Relaxed structures from a DFT study of one Sc atom on free-standing monolayer 1H-NbS2 with two S vacancies, one in each face and as close as they can be

They can include metastable forms and reference structures, such as a clean host or a free molecule. Learned potentials proposed many of the starting structures, and made any amorphous part.

A slab (Nb16S30Sc), relaxed in rev-vdW-DF2:
47
Lattice="13.3287 0 0 -6.6643 11.543 0 0 0 17" pbc="T T F"
S 3.3 0.039 6.576
S 6.684 0.018 6.576
S 10.051 0.029 6.606
S 1.685 2.839 6.572
S -1.638 2.863 6.555
S 5.005 2.901 6.587
S 8.357 2.912 6.614
S -3.33 5.771 6.603
S 0.029 5.79 6.611
S 3.363 5.785 6.586
S 6.691 5.792 6.624
S -5.011 8.696 6.561
S -1.636 8.673 6.602
S 1.718 8.69 6.614
S 5.056 8.7 6.609
Nb 1.63 0.94 8.089
Nb 5.051 0.987 8.144
Nb 8.308 0.988 8.148
Nb 11.747 0.954 8.056
Nb 0.027 3.817 8.134
Nb 3.362 3.88 8.15
Nb -3.341 9.646 8.133
Nb 6.704 9.706 8.07
Nb 6.655 3.837 8.172
Nb 10.046 3.844 8.163
Nb -1.672 6.735 8.164
Nb 5.003 6.724 8.161
Nb 1.721 6.753 8.163
Nb 8.367 6.767 8.166
Nb 3.38 9.64 8.187
Nb 0.036 9.658 8.157
S 3.256 0.034 9.673
S 6.67 0.025 9.734
S 10.038 0.075 9.748
S -1.562 2.77 9.709
S 1.654 2.799 9.682
S 4.984 2.883 9.727
S 8.364 2.908 9.716
S -3.318 5.773 9.738
S 0.029 5.765 9.703
S 3.355 5.765 9.74
S 6.698 5.795 9.714
S -1.655 8.688 9.706
S 1.703 8.685 9.735
S -5.044 8.801 9.709
S 5.086 8.676 9.769
Sc 5.57 10.94 10.445

A slab (Nb16S30Sc), relaxed in rev-vdW-DF2:
47
Lattice="13.3287 0 0 -6.6643 11.543 0 0 0 17" pbc="T T F"
S 3.336 5.769 6.317
S 3.269 0.033 6.399
S 6.687 0.017 6.399
S 1.651 2.804 6.377
S 4.98 2.866 6.378
S 9.993 5.743 6.399
S -0.012 5.757 6.386
S 6.672 5.796 6.378
S -1.67 8.66 6.412
S 1.672 8.675 6.386
S 5.061 8.711 6.377
S 8.271 8.695 6.398
S 10.066 0.052 6.469
S 11.653 2.8 6.469
S 8.347 2.876 6.467
Nb 1.627 0.945 7.944
Nb 0.03 3.831 7.945
Nb 3.326 3.908 7.915
Nb 6.616 3.875 7.927
Nb 1.701 6.713 7.919
Nb 4.943 6.708 7.914
Nb 3.362 9.602 7.944
Nb 6.659 9.662 7.944
Nb 8.296 0.943 8.006
Nb 11.7 0.94 8.018
Nb 5.036 0.962 7.957
Nb 9.995 3.887 8.006
Nb -1.685 6.702 7.961
Nb 8.349 6.702 7.957
Nb -3.359 9.634 7.953
Nb 0.018 9.651 7.961
S 3.255 0.036 9.503
S 1.683 2.817 9.491
S 4.947 2.894 9.486
S 0.03 5.78 9.499
S 3.334 5.77 9.517
S 6.631 5.812 9.486
S 1.674 8.627 9.499
S -1.676 8.663 9.506
S 5.066 8.678 9.491
S 8.26 8.706 9.502
S -1.534 2.895 9.591
S 8.193 2.965 9.568
S -3.336 5.793 9.57
S 3.391 11.424 9.591
S -0.02 11.536 9.571
Sc 9.955 1.948 10.683

A slab (Nb16S30Sc), relaxed in rev-vdW-DF2:
47
Lattice="13.3287 0 0 -6.6643 11.543 0 0 0 17" pbc="T T F"
S 8.042 2.762 6.564
S -3.301 6.125 6.71
S 3.329 11.522 6.819
S 4.848 2.875 6.949
S 6.607 5.883 6.89
S 4.986 8.709 6.943
S -0.153 11.494 6.912
S 3.256 5.815 7.012
S 1.626 8.632 7.026
S -1.712 8.716 7.037
S -5.065 8.783 6.997
S 3.085 0.05 7.193
S -0.014 5.647 7.182
S 1.566 2.764 7.263
S 11.583 2.9 7.655
Nb 9.517 4.12 7.761
Nb 11.759 0.557 8.35
Nb 8.242 0.918 8.305
Nb 6.567 3.914 8.369
Nb 4.974 6.782 8.521
Nb 8.277 6.757 8.494
Nb 3.311 9.65 8.518
Nb 6.577 9.611 8.539
Nb 4.975 0.987 8.557
Nb 3.33 3.924 8.604
Nb -1.685 6.804 8.573
Nb -3.386 9.641 8.647
Nb -0.019 9.645 8.573
Nb 1.675 6.755 8.65
Nb 1.692 1.033 8.998
Nb 0.191 3.875 8.964
S 8.334 2.941 9.747
S 10.011 5.499 9.878
S 10.002 0.159 10.012
S 6.65 5.78 10.03
S 6.723 0.091 10.053
Sc 10.738 2.713 10.115
S 5.086 2.935 10.069
S 1.673 8.734 10.134
S 5.005 8.724 10.117
S 8.261 8.686 10.135
S 3.38 5.862 10.159
S -1.676 8.662 10.171
S 3.41 0.021 10.306
S -0.378 1.591 10.283
S -0.072 5.839 10.292
S 2 3.078 10.436

A slab (Nb16S30Sc), relaxed in rev-vdW-DF2:
47
Lattice="13.3287 0 0 -6.6643 11.543 0 0 0 17" pbc="T T F"
S 8.144 3.203 6.199
S -3.42 6.143 6.506
S -0.378 11.421 6.452
S 6.556 5.938 6.628
S -4.976 8.878 6.64
S 4.862 2.978 6.697
S 4.692 8.748 6.707
S 3.191 5.84 6.8
S -1.749 8.717 6.793
S 3.074 0.144 6.929
S 1.63 8.704 6.945
S 1.561 2.889 7.017
S -0.041 5.715 6.974
S 9.904 0.062 7.21
S 11.592 2.89 7.409
Nb 7.874 1.221 7.481
Nb 9.728 4.222 7.805
Nb 6.62 3.954 8.128
Nb 6.512 9.414 8.052
Nb 8.196 6.902 8.216
Nb 4.938 1.064 8.273
Nb 4.953 6.793 8.266
Nb -0.12 9.655 8.341
Nb 3.343 3.965 8.392
Nb -1.728 6.814 8.352
Nb -3.389 9.708 8.389
Nb 1.646 6.75 8.49
Nb 3.3 9.6 8.632
Nb 1.724 1.136 8.736
Nb 0.14 3.861 8.7
Sc 10.571 1.327 9.209
S 8.492 2.782 9.417
S 6.853 0.177 9.571
S 9.863 5.748 9.711
S 5.125 2.972 9.821
S 6.667 5.787 9.774
S -1.734 8.723 9.949
S 8.143 8.89 9.916
S 3.441 0.102 10.032
S -0.361 1.536 9.976
S 3.386 5.862 9.964
S 5.033 8.518 9.981
S 1.53 8.724 10.035
S -0.134 5.857 10.065
S 1.966 3.129 10.203
Nb 6.143 10.69 10.24
S 3.756 11.064 10.801

A slab (Nb16S30Sc), relaxed in rev-vdW-DF2:
47
Lattice="13.3287 0 0 -6.6643 11.543 0 0 0 17" pbc="T T F"
S -4.89 8.671 6.685
S 4.79 8.82 6.736
S 8.157 2.905 6.769
S 6.515 5.861 6.839
S 9.921 5.874 6.78
S 3.054 11.495 6.755
S 6.431 0.058 6.94
S 3.26 5.907 6.936
S 3.165 0.111 6.981
S 4.893 2.921 6.953
S 1.578 2.995 7.007
S -1.764 8.717 6.962
S 1.475 8.657 6.963
S -0.074 5.741 7.06
S 11.616 2.931 7.333
Nb 6.694 9.387 8.069
Sc 11.581 0.652 8.182
Nb 9.698 3.995 8.242
Nb 8.166 0.973 8.402
Nb 6.581 3.968 8.427
Nb 8.239 6.768 8.369
Nb 4.971 6.908 8.444
Nb 3.315 4.031 8.512
Nb -1.771 6.777 8.497
Nb 3.135 9.639 8.454
Nb -3.431 9.707 8.517
Nb -0.163 9.708 8.54
Nb 4.85 1.041 8.572
Nb 1.749 1.147 8.645
Nb 1.619 6.764 8.564
Nb 0.147 3.857 8.72
S 9.882 0.127 9.92
S 8.295 2.943 9.93
S 5.084 9.085 9.949
S 9.872 5.733 9.962
S 6.576 5.869 9.984
S 8.239 8.582 9.991
S 6.564 0.105 10.079
S -0.389 1.419 10.115
S 5.006 2.998 10.056
S -0.136 5.819 10.147
S 3.37 5.956 10.079
S -1.804 8.691 10.079
S 1.566 8.747 10.081
S 1.916 3.104 10.234
Nb -5.959 10.801 10.238
S -3.518 11.528 10.315

A slab (Nb16S30Sc), relaxed in rev-vdW-DF2:
47
Lattice="13.3287 0 0 -6.6643 11.543 0 0 0 17" pbc="T T F"
S 8.004 2.698 6.141
S 3.155 11.35 6.23
S -3.25 6.063 6.359
S 6.627 5.819 6.516
S -0.154 11.425 6.504
S 4.813 2.791 6.555
S 1.671 8.555 6.631
S 5.146 8.875 6.641
S 3.299 5.725 6.661
S -1.638 8.634 6.668
S -5.01 8.691 6.68
S -3.451 11.469 6.721
S 0.028 5.604 6.837
S 1.437 2.635 6.898
S -1.681 2.923 7.135
Sc 11.864 0.478 7.277
Nb 9.499 4.031 7.332
Nb 8.251 0.831 7.858
Nb 6.517 3.838 7.985
Nb 8.312 6.683 8.133
Nb 3.307 9.608 8.129
Nb 4.993 0.906 8.186
Nb 3.316 3.795 8.229
Nb -1.646 6.736 8.229
Nb 5.007 6.718 8.167
Nb 0.053 9.611 8.192
Nb 1.728 6.714 8.275
Nb -3.286 9.53 8.288
Nb 1.81 0.779 8.433
Nb 6.79 9.451 8.368
Nb 0.07 3.822 8.672
S 8.316 2.844 9.339
S 10.389 0.206 9.365
Nb 10.725 2.593 9.419
S 10.06 5.363 9.466
S 6.805 0.044 9.663
S 5.059 2.858 9.705
S 6.658 5.685 9.658
S 3.417 5.734 9.774
S -1.589 8.601 9.809
S 1.741 8.693 9.774
S 5.001 8.659 9.78
S 0.052 5.901 9.924
S 8.399 8.476 9.87
S -3.205 11.45 9.907
S 1.877 2.728 9.959
S -0.931 3.09 10.859

A slab (Nb16S30Sc), relaxed in rev-vdW-DF2:
47
Lattice="13.3287 0 0 -6.6643 11.543 0 0 0 17" pbc="T T F"
S 8.248 2.872 6.474
S -3.346 5.831 6.462
S 6.591 5.804 6.502
S -5.011 8.697 6.512
S 4.956 8.696 6.468
S 10.013 0.028 6.587
S 6.563 0.055 6.616
S 4.931 2.886 6.629
S 3.314 5.839 6.565
S -1.733 8.708 6.631
S 1.6 8.697 6.636
S 3.133 0.074 6.728
S 1.605 2.865 6.709
S -0.008 5.76 6.657
S 11.662 2.799 7.044
Nb 6.63 9.628 7.934
Nb 9.77 3.982 7.992
Nb 8.285 6.683 8.045
Nb 8.291 0.991 8.114
Nb 6.665 3.926 8.102
Nb 4.989 6.82 8.105
Nb 3.373 9.654 8.126
Nb 11.787 0.713 8.22
Nb 4.912 0.982 8.223
Nb 3.324 3.981 8.162
Nb -1.729 6.746 8.151
Nb 1.69 6.753 8.191
Nb -3.39 9.679 8.209
Nb -0.074 9.684 8.189
Nb 0.101 3.925 8.289
Nb 1.514 1.057 8.356
S 8.24 8.572 9.642
S 6.651 0.08 9.741
S 9.959 0.053 9.71
S 8.34 2.914 9.656
S 5.001 2.962 9.7
S 9.946 5.749 9.671
S 6.633 5.816 9.665
S 3.392 5.885 9.743
S -1.724 8.671 9.743
S 1.659 8.728 9.698
S 5.091 8.852 9.689
S 1.8 3.049 9.83
S -0.05 5.836 9.775
S 3.216 0.033 9.926
S -0.396 1.171 10.253
Sc -5.71 10.709 10.538

A slab (Nb16S30Sc), relaxed in rev-vdW-DF2:
47
Lattice="13.3287 0 0 -6.6643 11.543 0 0 0 17" pbc="T T F"
S 1.697 2.94 6.309
S 4.942 2.933 6.327
S -3.394 5.936 6.322
S -0.004 5.916 6.34
S 6.594 5.907 6.293
S 3.293 0.048 6.404
S 3.312 5.883 6.396
S 6.675 0.075 6.548
S 8.169 2.865 6.45
S -1.704 8.778 6.469
S 8.219 8.799 6.47
S 1.65 8.761 6.569
S 4.938 8.811 6.57
S 9.968 0.079 6.807
S -1.615 2.91 6.842
Nb 9.797 3.933 7.769
Nb 6.505 4.039 7.824
Nb 3.34 3.938 7.926
Nb 0.203 4.053 7.862
Nb -1.727 6.795 7.939
Nb 8.24 6.797 7.94
Nb 1.783 1.111 7.96
Nb 4.924 1.069 7.989
Nb 4.966 6.748 7.984
Nb 1.663 6.752 8.016
Nb -3.428 9.729 8.026
Nb 6.627 9.586 8.121
Nb -0.081 9.694 8.092
Nb 8.247 1.007 8.233
Nb 3.249 9.606 8.234
Nb 11.11 1.233 8.551
S -0.058 0.25 9.269
S 9.928 5.813 9.443
S 1.672 3.006 9.527
S 5.038 2.99 9.504
S -0.109 5.782 9.531
S 6.679 5.753 9.528
S 3.277 0.115 9.587
S 3.321 5.791 9.557
S -1.77 8.678 9.572
S 8.293 8.671 9.621
S 6.492 0.096 9.66
S 5.003 8.498 9.716
S 1.531 8.593 9.663
S 9.551 2.701 9.796
S 2.958 11.363 10.015
Sc 5.099 10.62 10.707

A slab (Nb16S30Sc), relaxed in rev-vdW-DF2:
47
Lattice="13.3287 0 0 -6.6643 11.543 0 0 0 17" pbc="T T F"
S 8.109 2.765 6.495
S -3.32 6.078 6.464
S 6.615 5.776 6.744
S -5.029 8.763 6.684
S 4.949 2.893 6.838
S -1.704 8.736 6.783
S 4.96 8.737 6.782
S -0.162 11.495 6.766
S 9.901 0.013 6.871
S 3.107 0.097 6.947
S -1.562 2.953 6.92
S 0.052 5.693 6.905
S 3.339 5.796 6.852
S 1.652 8.655 6.883
S 1.645 2.809 7.036
Nb 9.741 4.049 7.607
Nb 8.299 6.806 8.214
Nb 6.697 9.552 8.236
Nb 6.73 3.81 8.29
Nb -1.66 6.796 8.276
Nb 8.085 0.87 8.352
Nb 4.944 0.96 8.403
Nb 1.703 6.736 8.448
Nb 5.036 6.793 8.351
Nb -0.072 9.604 8.4
Nb -3.373 9.68 8.393
Nb 3.298 9.65 8.443
Nb 10.864 1.426 8.536
Nb 3.379 3.905 8.45
Nb 0.136 3.83 8.623
Nb 1.641 0.997 8.732
S 8.945 2.82 9.61
S 10.003 5.64 9.588
S 6.76 5.743 9.826
S -0.489 1.731 9.943
S 5.133 2.91 9.93
S -1.727 8.616 9.939
S 8.287 8.679 9.881
S -0.064 5.8 9.998
S 3.424 5.846 9.982
S 1.623 8.661 9.973
S 5.068 8.673 9.98
S -0.105 11.539 9.987
S 3.317 0.002 10.082
S 1.945 3.034 10.195
S 3.067 11.443 10.205
Sc 5.445 11.005 10.536

A slab (Nb16S30Sc), relaxed in rev-vdW-DF2:
47
Lattice="13.3287 0 0 -6.6643 11.543 0 0 0 17" pbc="T T F"
Sc 5.55 10.928 6.555
S 5.065 8.667 7.235
S 3.235 0.024 7.325
S 6.65 0.016 7.267
S 10.019 0.065 7.251
S -1.583 2.761 7.29
S 1.633 2.791 7.317
S 4.964 2.874 7.274
S 8.343 2.899 7.287
S 0.009 5.756 7.298
S 3.334 5.756 7.261
S 6.677 5.787 7.287
S 9.989 5.765 7.262
S -1.676 8.679 7.296
S 1.683 8.675 7.266
S -5.066 8.792 7.292
Nb 6.633 3.83 8.83
Nb 10.025 3.836 8.838
Nb -1.693 6.725 8.836
Nb 1.702 6.743 8.838
Nb 4.981 6.713 8.842
Nb 8.345 6.758 8.836
Nb 0.016 9.649 8.843
Nb 3.358 9.632 8.816
Nb 1.608 0.93 8.908
Nb 11.726 0.945 8.943
Nb 5.028 0.977 8.856
Nb 8.288 0.977 8.853
Nb 0.005 3.808 8.865
Nb 3.341 3.871 8.851
Nb -3.363 9.638 8.867
Nb 6.683 9.698 8.932
S 3.278 0.031 10.424
S 6.662 0.01 10.425
S 10.031 0.02 10.396
S 1.664 2.829 10.427
S 4.985 2.89 10.414
S 8.336 2.903 10.386
S 11.671 2.854 10.445
S 0.009 5.781 10.389
S 3.341 5.774 10.417
S 6.671 5.783 10.379
S 9.977 5.763 10.398
S -1.657 8.664 10.397
S 1.696 8.68 10.388
S 5.034 8.69 10.393
S 8.297 8.687 10.441

A slab (Nb16S30Sc), relaxed in rev-vdW-DF2:
47
Lattice="13.3287 0 0 -6.6643 11.543 0 0 0 17" pbc="T T F"
S 8.142 2.681 6.63
S -3.401 6.166 6.574
S 4.592 8.569 6.572
S 6.604 5.797 6.713
S -4.996 8.899 6.71
S 3.163 5.75 6.848
S 4.924 2.886 6.883
S 1.49 8.653 6.912
S -1.757 8.788 6.927
S -0.101 11.499 6.883
S 3.111 0.163 7.132
S -0.059 5.682 7.067
S 1.547 2.828 7.188
S -1.734 3.114 7.505
Nb 9.547 4.202 7.764
S 4.784 11.534 7.752
Nb 6.343 9.486 7.876
Nb 6.629 3.892 8.338
Nb 4.927 6.731 8.259
Nb 8.151 6.898 8.267
Nb 8.152 0.857 8.434
Nb -1.755 6.856 8.427
Nb 3.125 9.605 8.404
Nb 5.007 1.036 8.519
Nb 3.354 3.928 8.5
Nb 1.614 6.74 8.513
Nb -3.414 9.73 8.526
Nb -0.088 9.661 8.53
Nb 0.152 3.91 8.877
Nb 1.708 1.157 8.954
Sc 10.831 1.933 9.519
S 9.83 5.794 9.736
S 8.531 2.949 9.769
S 4.884 8.609 9.831
S 7.916 9.098 9.833
S 6.623 5.864 9.851
S 5.12 2.979 10.022
S 3.377 5.888 10.001
Nb 5.62 10.894 9.996
S 6.652 0.073 10.091
S -1.801 8.7 10.072
S 1.608 8.66 10.053
S 3.401 0.088 10.223
S -0.151 5.894 10.175
S 2.039 3.182 10.345
S 3.181 11.358 10.323
S -0.267 1.644 10.428

A slab (Nb16S30Sc), relaxed in rev-vdW-DF2:
47
Lattice="13.3287 0 0 -6.6643 11.543 0 0 0 17" pbc="T T F"
S 4.75 8.589 6.606
S 3.081 11.466 6.621
S -4.844 8.777 6.806
S 8.283 2.93 6.89
S 3.23 5.74 6.942
S 6.656 5.809 6.88
S 9.899 5.931 6.916
S 1.492 8.614 6.922
S 6.561 0.073 6.972
S 4.966 2.914 7.027
S -1.725 8.726 7.04
S -0.086 5.732 7.105
S 3.16 0.116 7.184
S 1.578 2.832 7.171
S -1.72 3.108 7.197
Sc 11.65 0.794 7.791
Nb 6.515 9.344 7.978
Nb 3.21 9.626 8.308
Nb 8.333 0.976 8.431
Nb 9.808 4.084 8.429
Nb 4.963 6.751 8.38
Nb 6.655 3.954 8.511
Nb 8.225 6.864 8.48
Nb -0.057 9.707 8.55
Nb 5 1.022 8.62
Nb 3.319 3.922 8.599
Nb 1.638 6.744 8.552
Nb -1.753 6.8 8.603
Nb -3.36 9.693 8.638
Nb 0.095 3.91 8.788
Nb 1.753 1.13 8.951
S 10.186 0.058 9.855
S 4.89 8.683 9.911
S -0.45 1.658 9.953
S 8.395 2.912 10.022
S 6.607 5.887 10.036
S 1.691 8.745 10.029
S 8.016 9.016 10.017
S 6.744 0.093 10.1
S 5.07 2.975 10.122
S 3.376 5.891 10.074
S 9.863 5.871 10.107
Nb 5.979 10.816 10.051
S -0.053 5.867 10.207
S -1.688 8.733 10.166
S 3.394 0.079 10.307
S 1.891 3.144 10.394

A slab (Nb16S30Sc), relaxed in rev-vdW-DF2:
47
Lattice="13.3287 0 0 -6.6643 11.543 0 0 0 17" pbc="T T F"
S 8.226 2.878 6.722
S -3.356 5.947 6.677
Sc 12.257 0.108 6.779
S 1.642 2.871 6.811
S 0.022 5.803 6.786
S -1.719 8.777 6.85
S 3.262 0.026 6.862
S 6.561 0.025 6.86
S 11.704 2.636 6.928
S 4.997 2.965 6.859
S 6.63 5.845 6.863
S 3.36 5.853 6.896
S 1.694 8.761 6.94
S -5.088 8.857 6.979
S 5.063 8.998 6.992
S 9.901 0.093 7.14
Nb 9.923 3.967 8.063
Nb 0.002 3.935 8.317
Nb -1.689 6.815 8.323
Nb 4.938 1.059 8.427
Nb 3.349 3.876 8.428
Nb 6.697 3.869 8.398
Nb 1.653 6.784 8.431
Nb 8.302 6.796 8.384
Nb 8.097 1.009 8.468
Nb 1.882 1.099 8.505
Nb 5.019 6.834 8.461
Nb -0.063 9.644 8.457
Nb -3.348 9.68 8.502
Nb 3.252 9.643 8.635
Nb 6.72 9.485 8.811
Nb 10.883 1.448 9.063
S 13.027 0.312 9.21
S 10.027 5.714 9.802
S 8.753 2.893 9.933
S -0.089 5.75 9.911
S 6.526 0.057 10.026
S 1.564 3.026 9.983
S 5.031 2.969 9.988
S 3.338 5.814 9.968
S 6.696 5.777 9.957
S -1.691 8.638 10.005
S 3.332 0.064 10.095
S 1.56 8.627 10.061
S -4.899 8.574 10.162
S 4.947 8.663 10.204
S 2.981 11.424 10.323

A slab (Nb16S30Sc), relaxed in rev-vdW-DF2:
47
Lattice="13.3287 0 0 -6.6643 11.543 0 0 0 17" pbc="T T F"
S 7.981 2.754 6.551
S 3.012 11.301 6.616
S -3.264 6.074 6.826
S -0.217 11.43 6.945
S 4.856 2.858 7.007
S 6.618 5.909 6.993
S 3.345 5.822 7.128
S 1.615 8.547 7.072
S -1.705 8.661 7.128
S 5.17 9.018 7.117
S 0.031 5.63 7.221
S -5.014 8.733 7.173
S -3.5 11.519 7.227
S 1.652 2.772 7.268
S 11.655 2.891 7.378
Sc 11.67 0.455 7.733
Nb 9.509 4.01 7.79
Nb 8.217 0.885 8.256
Nb 6.584 3.895 8.425
Nb 4.994 0.973 8.614
Nb 8.323 6.713 8.604
Nb 5.042 6.832 8.646
Nb -0.021 9.593 8.637
Nb 3.236 9.591 8.561
Nb 3.39 3.877 8.688
Nb -1.637 6.724 8.661
Nb 1.706 6.741 8.729
Nb -3.32 9.598 8.779
Nb 0.138 3.764 8.924
Nb 6.804 9.444 8.905
Nb 1.799 0.984 8.971
Nb 10.776 2.55 9.69
S 10.049 0.184 9.807
S 8.355 2.863 9.79
S -0.406 1.339 9.882
S 10.134 5.307 9.935
S 6.768 0.064 10.07
S 5.123 2.908 10.144
S 6.667 5.732 10.117
S 3.432 5.833 10.23
S 1.683 8.7 10.226
S 0.014 5.741 10.305
S -1.608 8.6 10.265
S 4.959 8.758 10.282
S 1.937 3.003 10.449
S -4.901 8.49 10.384
S -3.206 11.541 10.378

A slab (Nb16S30Sc), relaxed in rev-vdW-DF2:
47
Lattice="13.3287 0 0 -6.6643 11.543 0 0 0 17" pbc="T T F"
S -1.685 2.994 6.523
S 8.213 2.919 6.62
S 1.619 2.957 6.621
S -3.395 5.904 6.636
S 3.312 0.013 6.677
S 9.953 0.032 6.686
S 6.625 0.054 6.731
S 4.948 2.954 6.665
S -0.013 5.851 6.665
S 6.611 5.862 6.691
S -1.698 8.746 6.731
S 3.299 5.855 6.759
S 1.679 8.743 6.767
S 8.261 8.741 6.774
S 4.971 8.769 6.8
Nb 9.926 3.898 8.023
Nb 11.471 1.203 8.08
Nb 1.834 1.117 8.221
Nb -0.04 3.918 8.158
Nb 6.58 3.939 8.218
Nb -1.69 6.778 8.233
Nb 8.3 1.039 8.256
Nb 4.939 1.06 8.253
Nb 3.29 3.865 8.252
Nb 8.264 6.738 8.287
Nb 1.608 6.804 8.306
Nb 4.991 6.793 8.32
Nb -3.37 9.662 8.319
Nb -0.016 9.685 8.305
Nb 3.31 9.715 8.363
Nb 6.651 9.439 8.456
S -0.078 0.138 9.271
S 6.642 0.102 9.831
S 1.556 2.97 9.798
S 4.957 2.966 9.818
S 8.236 3.015 9.793
S 10.039 5.649 9.772
S -0.084 5.73 9.804
S 3.286 5.799 9.826
S -1.693 8.676 9.848
S 3.306 0.073 9.863
S 10.033 0.165 9.904
S 6.63 5.791 9.861
S 1.638 8.714 9.885
S 8.348 8.617 9.952
S 4.922 8.659 9.966
Sc 10.443 2.513 10.477
